Relaxed structures from a DFT study of the aqueous cleavage of the Si-N bond of Si(NH2)3-NHBH2 (a cluster model of SiBN) by HF; 3 further explicit waters

They can include metastable forms and fragments. Learned potentials proposed many of the starting structures.

The reactants' complex (1 B, 1 F, 16 H, 4 N, 3 O and 1 Si atoms, singlet), relaxed in B3LYP-D4 in a continuum of water:
26
pbc="F F F"
B -3.025 1.296 0.351
N -1.717 1.731 0.08
Si -0.393 0.854 -0.614
N 1.03 1.524 -0.018
N -0.671 -0.859 -0.07
N -0.259 0.677 -2.307
F 1.539 -2.256 -0.367
O -0.405 -0.894 2.779
O 2.205 -0.985 -2.582
O 2.152 -1.574 2.048
H -3.841 2.075 0.782
H -3.326 0.143 0.15
H -1.529 2.721 0.252
H 1.093 1.942 0.907
H 1.943 1.284 -0.398
H 0.183 -1.469 -0.266
H -1.488 -1.309 -0.499
H 2.031 -1.51 -1.758
H -0.062 1.514 -2.857
H -0.942 0.099 -2.798
H -0.796 -0.896 0.965
H 1.978 -1.835 1.097
H 1.429 -0.387 -2.62
H 0.552 -1.09 2.613
H 2.74 -0.806 1.997
H -0.422 0.009 3.132

The products' complex (1 B, 1 F, 16 H, 4 N, 3 O and 1 Si atoms, singlet), relaxed in B3LYP-D4 in a continuum of water:
26
pbc="F F F"
B 1.557 0.867 2.686
N 1.904 0.337 1.454
Si -1.093 -0.64 -0.652
N -0.961 -2.149 0.154
N -0.619 -1.531 -2.363
N -1.861 0.157 0.997
F -2.556 -0.307 -1.363
O 0.028 0.489 -0.801
O 2.132 0.365 -2.35
O -0.218 2.94 0.11
H 2.333 0.817 3.615
H 0.469 1.384 2.825
H 2.801 -0.11 1.282
H 1.32 0.417 -1.751
H -1.058 -2.254 1.16
H -0.653 -0.857 -3.133
H -1.245 -2.301 -2.618
H -1.185 0.178 1.767
H -2.125 1.132 0.828
H -2.698 -0.322 1.341
H 0.334 -1.909 -2.355
H 2.735 1.041 -2.011
H 1.28 0.353 0.636
H -0.538 -2.972 -0.264
H 0.042 2.877 1.041
H -0.129 1.998 -0.235

An intermediate (1 B, 1 F, 16 H, 4 N, 3 O and 1 Si atoms, singlet), relaxed in B3LYP-D4 in a continuum of water:
26
pbc="F F F"
B 0.425 -2.007 2.113
N 0.364 -0.647 1.804
Si 0.841 0.203 0.323
N 1.548 1.759 0.439
N -0.937 1.035 0.223
N 2.652 -0.594 0.403
F -1.496 -0.565 -2.523
O 0.631 -0.645 -1.077
O -2.977 -1.08 -0.458
O -1.394 2.025 -2.584
H 0.93 -2.786 1.335
H -0.029 -2.414 3.16
H -0.099 -0.061 2.5
H 2.545 1.93 0.524
H -2.283 2.377 -2.737
H -1.131 1.649 1.02
H -1.065 1.6 -0.632
H 2.607 -1.616 0.375
H 3.233 -0.306 -0.39
H 3.163 -0.346 1.256
H -1.686 0.325 0.204
H -2.707 -1.946 -0.119
H -2.454 -0.956 -1.3
H 1.02 2.625 0.403
H -1.491 1.033 -2.647
H -0.209 -0.594 -1.617

An intermediate (1 B, 1 F, 16 H, 4 N, 3 O and 1 Si atoms, singlet), relaxed in B3LYP-D4 in a continuum of water:
26
pbc="F F F"
B -1.629 -0.925 -1.125
N -1.37 -0.071 -0.052
Si -0.029 0.985 0.438
N 0.309 2.388 -0.547
N 0.891 0.457 1.833
N 1.23 -0.051 -0.704
F -1.097 1.887 1.442
O -1.391 2.422 -2.814
O 1.136 -2.934 0.06
O 0.019 -2.128 2.441
H -2.701 -1.489 -1.19
H -0.819 -1.108 -2.003
H -2.156 0.028 0.591
H 0.081 3.289 -0.129
H 1.204 2.46 -1.028
H 0.766 1.016 2.676
H 1.882 0.245 1.723
H 1.006 0.015 -1.7
H 1.236 -1.059 -0.471
H 2.193 0.285 -0.601
H -1.899 1.597 -2.801
H -0.818 2.374 -2.003
H 0.704 -2.747 0.929
H 0.438 -3.331 -0.482
H 0.308 -1.18 2.295
H 0.508 -2.426 3.222

An intermediate (1 B, 1 F, 16 H, 4 N, 3 O and 1 Si atoms, singlet), relaxed in B3LYP-D4 in a continuum of water:
26
pbc="F F F"
B -1.362 -2.571 0.582
N -0.344 -2.008 -0.172
Si 0.647 -0.458 -0.049
N -0.625 0.466 0.843
N 1.502 -1.125 1.615
N -0.071 0.076 -1.819
F 1.915 -1.275 -0.921
O -2.046 2.27 -0.59
O 0.57 3.363 -0.808
O 1.673 0.977 -0.01
H -1.834 -3.649 0.272
H -1.799 -2.014 1.57
H -0.043 -2.584 -0.958
H -0.229 1.107 1.532
H -1.286 -0.128 1.341
H 0.819 -1.519 2.268
H 2 -0.381 2.111
H 0.321 -0.493 -2.573
H 0.139 1.052 -2.042
H 2.184 -1.863 1.418
H -1.088 -0.028 -1.862
H -2.625 2.728 0.036
H -1.561 1.561 -0.037
H -0.383 3.129 -0.779
H 2.514 0.836 -0.466
H 1.012 2.532 -0.503
